Relaxed structures from a DFT study of these cases:
- an O vacancy with added 2 H near the interface of amorphous HfO2 on amorphous In3GaZn2O8
- an O vacancy near the interface of amorphous HfO2 on amorphous In3GaZn2O8

They can include metastable forms and reference structures, such as a clean host or a free molecule. Learned potentials proposed many of the starting structures, and made any amorphous part.

A periodic cell (Ga10H2Hf40In30O159Zn20, charge +2), relaxed in r2SCAN:
261
Lattice="11 0 0 0 11 0 0 0 26.6804" pbc="T T T"
O 7.901 0.959 0.002
In 1.732 9.254 0.26
O 4.339 5.719 0.353
O 5.068 0.005 0.527
Ga 0.855 4.091 0.732
O 3.465 8.242 0.754
In 9.629 1.847 0.921
O 10.537 5.406 0.935
Zn 5.043 1.881 1.038
O 0.398 7.804 1.146
O 6.981 5.293 1.444
Zn 6.915 7.394 1.423
O 7.445 9.62 1.47
O 8.861 7.326 1.611
In 9.627 9.383 1.788
O 0.555 2.635 1.889
O 0.712 10.22 1.918
In 1.87 0.973 1.994
In 4.867 9.487 1.954
O 1.933 5.013 2.054
In 3.665 6.489 2.132
Zn 7.221 0.424 2.163
In 8.867 5.271 2.328
O 9.239 0.415 2.449
O 3.55 2.194 2.371
Zn 5.889 4.105 2.444
Ga 0.731 6.454 2.396
O 6.345 2.245 2.544
O 9.104 3.205 2.755
O 5.402 7.595 2.786
O 3.162 10.435 2.937
Zn 3.018 3.781 3.337
O 2.116 7.312 3.321
O 4.584 5.001 3.511
O 5.85 10.677 3.511
Zn 4.37 0.911 3.705
O 10.535 5.881 3.683
In 1.577 9.247 3.673
Zn 7.723 2.393 3.934
In 10.968 3.475 3.902
O 10.283 9.1 3.905
O 0.74 1.36 4.143
O 7.911 5.643 4.244
In 10.015 0.182 4.43
In 5.817 6.565 4.652
In 9.291 7.382 4.684
O 8.062 0.671 4.941
O 1.858 3.809 4.929
O 7.33 8.061 4.994
In 6.699 9.94 5.294
O 3.645 1.49 5.357
O 9.841 3.74 5.63
O 7.082 3.085 5.652
O 3.891 6.918 5.688
O 1.876 9.264 5.726
Ga 8.088 4.65 5.839
In 1.673 1.6 6.023
In 2.648 5.301 6.193
O 4.771 9.777 6.291
O 10.813 0.222 6.397
O 6.305 5.47 6.366
Ga 3.406 8.511 6.444
O 9.959 7.999 6.603
Ga 4.268 0.492 6.772
Zn 5.489 3.59 6.825
In 7.637 1.4 6.916
Zn 0.329 9.329 6.885
O 7.516 10.332 7.229
O 5.589 1.592 7.385
O 8.83 5.419 7.418
O 3.802 4.234 7.513
O 1.047 5.731 7.467
In 10.597 4.181 7.588
O 2.742 0.532 7.783
O 0.951 2.519 7.845
Ga 8.989 7.186 7.87
O 9.052 2.421 7.99
Zn 6.323 6.05 8.172
O 2.967 8.219 8.228
In 10.541 0.975 8.306
O 7.388 7.616 8.652
O 6.335 4.048 8.764
O 0.557 10.018 8.753
Zn 1.821 6.771 8.87
In 6.914 9.674 9.082
Zn 2.232 2.018 9.306
Zn 5.421 1.33 9.358
In 2.777 9.971 9.352
O 7.302 1.066 9.608
In 4.349 4.464 9.563
O 9.85 7.086 9.629
O 4.885 10.452 9.581
In 7.985 3.267 9.695
O 10.069 4.103 9.724
O 4.048 2.465 9.934
O 5.327 6.371 9.909
H 9.382 7.894 10.015
O 2.703 5.662 10.244
O 8.912 9.54 10.183
O 10.306 0.874 10.385
H 0.293 7.517 10.374
Ga 10.694 9.934 10.355
O 1.17 7.901 10.544
O 2.292 0.483 10.691
Ga 9.691 5.58 10.784
O 1.641 2.938 11.1
In 7.01 7.03 11.121
O 6.424 9.064 11.095
O 7.937 5.107 11.155
In 3.858 7.145 11.224
In 8.303 0.474 11.299
In 10.629 2.79 11.526
O 3.36 9.107 11.489
Ga 4.997 10.11 11.607
O 8.512 2.583 11.689
In 3.632 1.95 11.969
O 4.015 4.066 12.134
In 1.982 4.743 12.086
O 10.82 5.096 12.132
O 5.464 0.866 12.22
O 10.998 9.734 12.169
Zn 1.165 0.33 12.255
O 5.427 6.724 12.65
In 1.328 8.237 12.771
In 8.916 8.476 12.764
Zn 8.003 4.03 12.927
O 10.804 1.433 13.127
O 2.61 6.561 13.085
O 8.119 10.619 13.114
Ga 4.947 5.062 13.338
O 2.577 0.94 13.537
O 5.098 9.811 13.618
O 10.63 7.352 13.653
O 6.347 4.01 13.822
O 1.175 3.865 13.929
Zn 5.858 8.045 14.079
Hf 6.319 0.358 14.285
O 9.141 4.518 14.394
Hf 10.909 5.5 14.362
O 7.71 7.984 14.359
Zn 3.34 10.301 14.414
Zn 9.69 0.459 14.535
O 2.182 8.705 14.664
Hf 1.051 1.998 14.784
O 4.273 5.279 15.05
O 5.173 1.879 15.116
O 8.021 0.494 15.426
Hf 3.095 6.986 15.41
O 0.424 10.904 15.351
Zn 8.278 6.754 15.63
O 10.347 2.396 15.666
O 4.842 7.968 15.724
Hf 5.783 3.876 15.825
O 1.426 5.894 15.783
O 5.763 10.674 16.147
O 2.405 2.333 16.232
O 9.959 5.92 16.223
O 3.032 10.686 16.308
O 6.934 5.432 16.393
O 7.427 2.808 16.451
Hf 9.197 3.853 16.455
Hf 1.277 9.706 16.709
Hf 4.296 1.15 16.871
O 7.609 7.889 17.159
O 2.429 7.802 17.271
Hf 5.801 8.901 17.251
Hf 7.797 0.927 17.363
O 4.573 3.38 17.354
O 10.75 8.252 17.39
O 0.132 4.102 17.578
Hf 0.611 6.373 17.647
O 9.482 10.673 17.683
Hf 2.029 3.305 17.924
O 8.629 4.664 18.235
O 5.918 1.25 18.3
O 9.235 2.087 18.26
Hf 7.072 6.011 18.378
Hf 9.019 8.802 18.39
O 5.264 7.364 18.457
O 4.474 9.901 18.533
O 7.215 10.036 18.532
O 1.259 10.65 18.488
O 3.339 1.837 18.681
O 2.167 5.185 18.706
O 0.883 2.136 19.133
Hf 10.472 0.562 19.257
O 5.961 4.778 19.332
Hf 10.06 3.682 19.449
Hf 3.595 8.152 19.418
Hf 5.218 2.97 19.45
O 10.675 5.87 19.51
O 8.329 7.176 19.544
O 1.491 7.729 19.77
O 9.995 9.483 20.035
Hf 2.487 0.66 20.118
Hf 5.893 10.701 20.058
O 6.817 2.395 20.495
Hf 1.525 5.782 20.648
O 4.506 1.032 20.74
O 9.813 1.947 20.721
O 8.714 4.491 20.749
O 3.619 6.561 20.666
O 2.71 9.71 20.768
O 5.069 9.029 20.918
O 0.623 0.181 21.024
O 0.488 3.991 21.044
O 4.281 3.675 21.143
Hf 9.291 6.338 21.173
Hf 0.696 9.068 21.221
O 7.321 10.647 21.406
O 2.292 1.92 21.73
O 0.102 6.975 21.897
Hf 7.482 3.451 21.982
Hf 0.31 2.14 22.094
O 8.027 7.611 22.121
Hf 4.4 5.48 22.22
O 6.415 5.182 22.389
O 2.259 5.627 22.545
Hf 3.902 9.122 22.616
Hf 4.144 2.141 22.661
Hf 8.202 9.524 22.689
O 1.962 8.553 22.846
O 10.217 9.395 22.822
O 4.191 0.021 23.13
O 8.858 5.374 23.106
O 6.186 2.346 23.26
O 8.886 2.605 23.286
O 4.805 7.354 23.289
O 4.034 4.044 23.625
O 0.606 0.669 23.737
O 0.442 3.248 23.815
Hf 7.253 6.577 23.812
Hf 1.354 6.85 23.836
O 7.261 8.64 24.286
O 8.608 10.917 24.286
Hf 9.731 4.191 24.538
O 3.22 1.834 24.572
Hf 7.508 1.707 24.696
Hf 10.511 10.245 24.704
O 6.13 0.179 24.935
O 10.927 5.901 24.918
O 3.737 9.185 24.881
O 5.75 5.777 25.015
O 2.804 6.286 25.07
Hf 4.125 0.11 25.268
Hf 1.183 1.893 25.273
O 0.586 8.494 25.256
O 8.071 3.493 25.525
O 8.391 6.271 25.524
Hf 3.882 4.301 25.595
Hf 4.479 7.364 25.607
Hf 7.283 9.871 26.073
O 10.842 0.574 26.213
O 10.618 3.139 26.191
O 9.295 9.139 26.224
O 5.334 3.131 26.32
O 2.19 3.506 26.292
Zn 6.789 4.693 26.307
Hf 10.035 7.11 26.352
O 2.384 0.308 26.516
O 6.023 8.289 26.581

A periodic cell (Ga10H2Hf40In30O159Zn20, charge +2), relaxed in r2SCAN:
261
Lattice="11 0 0 0 11 0 0 0 26.6804" pbc="T T T"
O 4.349 5.745 0.342
In 1.734 9.262 0.262
O 5.059 0.034 0.535
O 3.478 8.267 0.746
Ga 0.859 4.087 0.755
In 9.646 1.843 0.943
O 10.535 5.407 0.932
Zn 5.035 1.903 1.076
O 0.405 7.808 1.148
O 7 5.311 1.427
Zn 6.916 7.4 1.425
O 7.435 9.646 1.473
O 8.863 7.343 1.635
In 9.628 9.401 1.786
O 0.577 2.626 1.924
O 0.716 10.236 1.914
In 1.898 0.977 1.98
O 1.944 5.038 2.034
In 4.874 9.513 1.959
In 3.66 6.511 2.119
Zn 7.219 0.448 2.175
In 8.877 5.258 2.328
O 3.56 2.205 2.431
Zn 5.902 4.131 2.431
Ga 0.732 6.457 2.408
O 9.239 0.419 2.468
O 6.398 2.283 2.511
O 9.136 3.206 2.784
O 5.398 7.618 2.782
O 3.153 10.44 2.949
O 2.115 7.333 3.317
Zn 3.019 3.816 3.373
O 4.598 5.027 3.488
O 5.828 10.721 3.522
O 10.519 5.894 3.682
In 1.561 9.257 3.677
Zn 4.304 0.896 3.789
Zn 7.722 2.42 3.946
O 10.277 9.11 3.899
In 10.987 3.446 3.969
O 0.713 1.342 4.25
O 7.884 5.629 4.239
In 9.985 0.169 4.475
In 9.244 7.387 4.621
In 5.773 6.566 4.654
O 8.04 0.696 4.943
O 1.843 3.944 4.908
O 7.29 8.06 5.006
In 6.681 9.954 5.292
O 3.566 1.469 5.44
O 7.055 3.096 5.677
O 9.814 3.692 5.667
O 3.844 6.919 5.706
O 1.869 9.302 5.741
Ga 8.08 4.653 5.841
In 1.591 1.326 6.176
In 2.584 5.318 6.282
O 4.766 9.788 6.284
O 6.283 5.491 6.376
O 10.712 0.119 6.497
O 9.88 7.976 6.544
Ga 3.403 8.527 6.463
Ga 4.301 0.501 6.827
In 7.664 1.427 6.926
Zn 5.481 3.598 6.878
Zn 0.308 9.232 6.891
O 7.499 10.354 7.21
O 8.803 5.378 7.413
O 5.613 1.604 7.451
O 3.815 4.292 7.567
O 0.985 5.707 7.636
In 10.559 4.03 7.656
Ga 8.871 7.169 7.792
O 2.79 0.42 7.851
O 0.883 2.351 7.915
O 9.081 2.344 8.089
Zn 6.193 6.085 8.152
O 3.033 8.175 8.253
In 10.411 0.661 8.516
H 10.847 6.57 8.654
O 6.346 4.079 8.849
O 7.386 7.593 8.76
O 0.641 9.826 8.773
Zn 1.901 6.777 9.002
In 7.076 9.743 9.128
O 10.162 7.026 9.228
Zn 5.481 1.298 9.446
Zn 2.163 1.969 9.352
In 2.837 9.905 9.427
In 4.345 4.395 9.634
O 7.351 1.049 9.717
In 8.029 3.317 9.732
O 5.024 10.367 9.658
O 10.043 4.25 9.784
O 5.218 6.4 9.847
O 9.142 9.889 9.786
O 4.031 2.389 9.918
Ga 10.742 8.951 10.154
O 2.707 5.585 10.309
O 10.471 1.169 10.497
O 1.208 7.835 10.637
O 2.333 0.444 10.71
Ga 9.801 5.846 10.795
In 6.896 7.004 10.993
O 1.663 2.931 11.174
O 8.028 5.325 11.213
In 3.773 7.129 11.249
O 6.72 9.036 11.214
In 8.617 0.532 11.29
H 9.248 7.503 11.419
O 3.512 9.117 11.539
In 10.624 3 11.605
Ga 5.178 10.064 11.626
O 8.499 2.696 11.723
Zn 0.845 0.379 11.899
In 3.589 1.865 11.955
O 10.852 9.639 12.009
O 4.073 4.017 12.118
O 5.463 0.851 12.25
In 2.039 4.718 12.16
O 10.87 5.208 12.167
O 5.408 6.705 12.589
In 1.35 8.289 12.758
Zn 8.048 4.17 12.93
In 9.128 8.74 13.011
O 10.777 1.458 13.133
O 2.602 6.558 13.144
O 8.158 10.653 13.076
Ga 4.986 5.038 13.313
O 2.551 0.918 13.525
O 5.208 9.798 13.646
O 6.404 4.039 13.826
O 10.686 7.466 13.792
O 1.18 3.87 13.954
O 7.754 7.603 13.978
Zn 5.911 8.011 14.035
Hf 6.336 0.409 14.262
Zn 3.371 10.324 14.345
O 9.213 4.537 14.409
Hf 10.964 5.561 14.387
O 2.245 8.721 14.633
Zn 9.741 0.642 14.676
Hf 1.14 1.961 14.726
O 4.298 5.272 15.02
O 5.182 1.905 15.105
O 8.035 0.452 15.418
Hf 3.141 6.991 15.384
O 0.46 10.893 15.356
Zn 8.283 6.711 15.57
O 10.401 2.365 15.668
O 4.914 7.952 15.683
Hf 5.809 3.882 15.817
O 1.478 5.901 15.805
O 5.794 10.715 16.148
O 2.439 2.341 16.219
O 9.994 5.943 16.235
O 3.081 10.693 16.273
O 7.47 2.807 16.41
Hf 9.258 3.842 16.444
O 6.933 5.457 16.378
Hf 1.338 9.716 16.701
Hf 4.315 1.165 16.864
O 7.657 7.952 17.024
Hf 5.821 8.926 17.224
O 2.489 7.822 17.259
Hf 7.801 0.933 17.357
O 4.608 3.393 17.352
O 10.797 8.274 17.375
O 0.15 4.104 17.57
Hf 0.647 6.398 17.656
O 9.49 10.692 17.667
Hf 2.041 3.31 17.91
O 8.642 4.661 18.209
O 5.941 1.265 18.306
O 9.247 2.094 18.252
Hf 9.047 8.812 18.344
Hf 7.085 6.017 18.354
O 5.315 7.387 18.441
O 4.491 9.912 18.52
O 7.227 10.029 18.518
O 1.286 10.668 18.474
O 3.357 1.851 18.674
O 2.188 5.184 18.705
O 0.9 2.145 19.124
Hf 10.491 0.572 19.244
O 5.988 4.794 19.321
Hf 10.069 3.69 19.442
Hf 3.623 8.157 19.408
Hf 5.236 2.985 19.453
O 10.691 5.877 19.497
O 8.347 7.196 19.49
O 1.512 7.727 19.744
O 10.021 9.487 20
Hf 5.906 10.704 20.049
Hf 2.504 0.673 20.111
O 6.835 2.422 20.498
Hf 1.542 5.784 20.643
O 4.523 1.041 20.733
O 9.83 1.955 20.711
O 8.721 4.51 20.731
O 3.64 6.566 20.656
O 2.723 9.714 20.751
O 5.081 9.037 20.911
O 0.637 0.188 21.013
O 0.497 4 21.04
O 4.297 3.69 21.142
Hf 9.302 6.355 21.148
Hf 0.709 9.074 21.202
O 7.34 10.656 21.39
O 2.305 1.93 21.726
O 0.114 6.985 21.877
Hf 7.501 3.47 21.988
Hf 0.321 2.15 22.092
O 8.036 7.618 22.097
Hf 4.412 5.494 22.226
O 6.427 5.196 22.387
O 2.27 5.64 22.54
Hf 3.91 9.139 22.612
Hf 4.159 2.153 22.661
Hf 8.216 9.529 22.676
O 1.969 8.566 22.835
O 10.23 9.403 22.804
O 4.208 0.036 23.126
O 8.878 5.379 23.091
O 6.202 2.356 23.258
O 8.909 2.612 23.28
O 4.806 7.371 23.282
O 4.046 4.055 23.629
O 0.615 0.677 23.731
O 0.452 3.257 23.82
Hf 7.275 6.584 23.808
Hf 1.363 6.864 23.832
O 7.283 8.644 24.275
O 8.623 10.919 24.272
Hf 9.741 4.205 24.543
O 3.226 1.842 24.568
Hf 7.531 1.709 24.689
Hf 10.523 10.252 24.695
O 6.144 0.188 24.939
O 10.943 5.912 24.917
O 3.747 9.203 24.874
O 5.766 5.797 25.005
O 2.813 6.302 25.062
Hf 4.138 0.126 25.272
Hf 1.188 1.901 25.273
O 0.596 8.502 25.252
O 8.069 3.506 25.506
O 8.414 6.273 25.514
Hf 3.874 4.318 25.6
Hf 4.494 7.382 25.599
Hf 7.3 9.881 26.072
O 10.852 0.574 26.206
O 10.622 3.139 26.206
O 9.305 9.145 26.227
O 5.317 3.155 26.347
O 2.192 3.508 26.302
Zn 6.782 4.692 26.3
Hf 10.049 7.113 26.359
O 2.392 0.321 26.518
O 6.041 8.301 26.572
O 7.929 0.964 26.669

A periodic cell (Ga10H2Hf40In30O159Zn20, charge +2), relaxed in r2SCAN:
261
Lattice="11 0 0 0 11 0 0 0 26.6804" pbc="T T T"
In 1.733 9.254 0.256
O 4.359 5.748 0.351
O 5.071 0.032 0.521
Ga 0.852 4.09 0.743
O 3.476 8.266 0.755
In 9.643 1.843 0.942
O 10.531 5.41 0.939
Zn 5.071 1.898 1.066
O 0.409 7.807 1.154
O 7.002 5.309 1.446
Zn 6.92 7.397 1.415
O 7.427 9.656 1.486
O 8.864 7.345 1.623
In 9.62 9.396 1.796
In 1.908 0.966 1.934
O 0.596 2.624 1.926
In 4.887 9.515 1.947
O 0.706 10.234 1.912
O 1.956 5.058 1.99
In 3.671 6.525 2.129
Zn 7.222 0.452 2.207
In 8.884 5.268 2.341
O 3.576 2.18 2.406
Ga 0.738 6.454 2.407
O 9.24 0.418 2.47
O 6.411 2.297 2.514
Zn 5.895 4.139 2.456
O 9.148 3.212 2.785
O 5.417 7.624 2.786
O 3.148 10.433 2.924
Zn 3.012 3.805 3.267
O 2.114 7.322 3.341
O 4.59 5.036 3.517
O 5.807 10.725 3.527
O 10.528 5.904 3.69
In 1.56 9.257 3.664
Zn 4.267 0.881 3.805
O 10.278 9.104 3.925
Zn 7.728 2.453 3.954
In 10.996 3.423 3.971
O 0.682 1.34 4.287
O 7.902 5.645 4.261
In 9.96 0.164 4.479
In 5.833 6.598 4.652
In 9.281 7.38 4.673
O 1.864 3.984 4.807
O 8.016 0.711 4.928
O 7.349 8.094 5.005
In 6.662 9.962 5.29
O 3.526 1.417 5.462
O 7.055 3.119 5.686
O 9.801 3.708 5.654
O 3.904 6.984 5.664
O 1.883 9.36 5.725
Ga 8.076 4.678 5.876
In 2.755 5.303 6.096
In 1.561 1.189 6.206
O 4.776 9.777 6.326
O 6.308 5.518 6.39
O 10.652 0.057 6.508
Ga 3.39 8.543 6.487
O 10.118 7.725 6.611
Ga 4.28 0.485 6.866
In 7.621 1.425 6.911
Zn 5.494 3.611 6.905
H 0.384 6.352 6.907
Zn 0.342 9.222 6.909
O 7.502 10.354 7.198
O 5.586 1.615 7.447
O 0.991 5.723 7.364
O 3.797 4.301 7.524
O 8.84 5.338 7.482
In 10.503 3.899 7.651
O 2.761 0.362 7.876
O 0.863 2.303 7.898
Ga 9.079 7.092 7.988
O 9.045 2.298 8.085
Zn 6.277 6.098 8.181
O 2.877 8.134 8.219
In 10.312 0.581 8.544
O 6.324 4.097 8.844
O 7.481 7.579 8.765
O 0.585 9.811 8.785
Zn 1.584 6.825 9.026
In 7.041 9.724 9.1
Zn 2.122 1.937 9.353
Zn 5.429 1.307 9.452
O 10.271 7.103 9.458
In 2.771 9.844 9.482
In 4.297 4.445 9.605
O 4.991 10.376 9.604
O 7.303 1.111 9.731
In 7.99 3.294 9.746
O 9.105 9.959 9.733
O 10.055 4.176 9.756
O 5.213 6.434 9.836
O 3.984 2.426 9.886
O 2.605 5.626 10.214
Ga 10.68 8.92 10.166
O 10.437 1.177 10.507
O 2.304 0.444 10.72
Ga 9.814 5.776 10.712
O 1.38 8.034 10.663
In 6.906 7.042 11.013
O 1.641 2.943 11.17
O 8.041 5.329 11.166
In 3.707 7.172 11.177
O 6.692 9.089 11.177
In 8.569 0.539 11.289
H 8.934 7.643 11.48
In 10.611 2.984 11.642
O 3.565 9.159 11.568
Ga 5.177 10.111 11.607
O 8.489 2.708 11.743
Zn 0.792 0.355 11.872
In 3.556 1.895 11.936
O 10.773 9.624 11.992
O 4.05 4.079 12.058
In 2.011 4.755 12.116
O 10.848 5.236 12.137
O 5.437 0.89 12.229
O 5.37 6.754 12.556
In 1.31 8.325 12.79
Zn 8.028 4.204 12.915
In 9.043 8.74 13.011
O 10.775 1.433 13.145
O 2.567 6.581 13.122
O 8.097 10.677 13.07
Ga 4.957 5.086 13.277
O 2.559 0.956 13.536
O 5.206 9.843 13.666
O 6.375 4.085 13.796
O 10.644 7.475 13.783
O 1.152 3.883 13.917
Zn 5.85 8.034 14.029
O 7.691 7.647 14.057
Hf 6.336 0.43 14.257
Zn 3.366 10.353 14.341
O 9.196 4.545 14.399
Hf 10.939 5.575 14.374
O 2.229 8.748 14.638
Zn 9.747 0.652 14.705
Hf 1.143 1.982 14.717
O 4.278 5.295 14.994
O 5.168 1.929 15.094
O 8.039 0.444 15.422
Hf 3.116 7.002 15.372
O 0.466 10.914 15.37
Zn 8.264 6.728 15.596
O 10.399 2.389 15.663
O 4.874 7.979 15.693
Hf 5.792 3.903 15.791
O 1.454 5.91 15.794
O 2.432 2.372 16.217
O 9.975 5.95 16.231
O 5.805 10.753 16.17
O 3.082 10.713 16.279
O 7.455 2.815 16.386
Hf 9.239 3.851 16.439
O 6.909 5.467 16.387
Hf 1.34 9.73 16.706
Hf 4.311 1.195 16.859
O 7.632 7.961 17.053
Hf 5.801 8.945 17.225
O 4.615 3.414 17.346
O 2.463 7.827 17.253
Hf 7.779 0.939 17.351
O 10.779 8.287 17.379
O 0.132 4.121 17.574
Hf 0.629 6.411 17.649
O 9.473 10.702 17.673
Hf 2.02 3.326 17.911
O 9.231 2.107 18.244
O 8.622 4.672 18.207
O 5.926 1.283 18.313
Hf 7.065 6.031 18.36
O 5.295 7.4 18.442
Hf 9.031 8.823 18.352
O 4.476 9.923 18.53
O 7.213 10.046 18.529
O 1.277 10.68 18.481
O 3.345 1.876 18.674
O 2.174 5.199 18.705
O 0.882 2.156 19.123
Hf 10.475 0.584 19.243
O 5.971 4.815 19.345
Hf 5.224 3.003 19.45
Hf 10.049 3.703 19.437
Hf 3.612 8.169 19.414
O 10.678 5.892 19.498
O 8.332 7.204 19.499
O 1.502 7.742 19.752
O 10.008 9.497 20.008
Hf 2.492 0.686 20.107
Hf 5.895 10.719 20.053
O 6.82 2.43 20.5
Hf 1.529 5.797 20.643
O 4.508 1.053 20.734
O 9.812 1.967 20.708
O 8.708 4.522 20.734
O 3.628 6.578 20.663
O 2.712 9.729 20.76
O 5.07 9.044 20.913
O 0.624 0.203 21.013
O 0.482 4.011 21.038
O 4.284 3.698 21.146
Hf 9.293 6.367 21.149
Hf 0.699 9.087 21.206
O 7.321 10.666 21.404
O 2.292 1.94 21.726
O 0.105 6.994 21.883
Hf 7.489 3.478 21.986
Hf 0.307 2.161 22.085
O 8.026 7.628 22.104
Hf 4.404 5.499 22.225
O 6.419 5.203 22.394
O 2.261 5.643 22.542
Hf 3.901 9.142 22.611
Hf 4.148 2.16 22.658
Hf 8.204 9.539 22.683
O 1.96 8.572 22.841
O 10.22 9.411 22.81
O 4.203 0.039 23.124
O 8.873 5.39 23.095
O 6.192 2.365 23.259
O 8.898 2.622 23.281
O 4.8 7.375 23.288
O 4.038 4.063 23.634
O 0.603 0.683 23.727
O 0.441 3.264 23.819
Hf 7.269 6.591 23.811
Hf 1.358 6.867 23.833
O 7.277 8.652 24.286
O 8.617 10.928 24.28
Hf 9.73 4.215 24.544
O 3.216 1.842 24.564
Hf 7.523 1.721 24.688
Hf 10.515 10.259 24.698
O 6.142 0.195 24.931
O 10.941 5.913 24.924
O 3.741 9.206 24.879
O 5.766 5.804 25.013
O 2.809 6.308 25.071
Hf 4.136 0.13 25.263
Hf 1.182 1.909 25.261
O 0.585 8.505 25.255
O 8.064 3.514 25.511
O 8.411 6.277 25.519
Hf 3.874 4.325 25.604
Hf 4.493 7.386 25.6
Hf 7.292 9.897 26.08
O 10.853 0.584 26.209
O 10.617 3.145 26.208
O 9.299 9.155 26.236
O 5.319 3.157 26.34
O 2.192 3.505 26.298
Zn 6.779 4.699 26.313
Hf 10.044 7.12 26.362
O 2.391 0.312 26.512
O 6.033 8.311 26.583
O 7.922 0.974 26.671
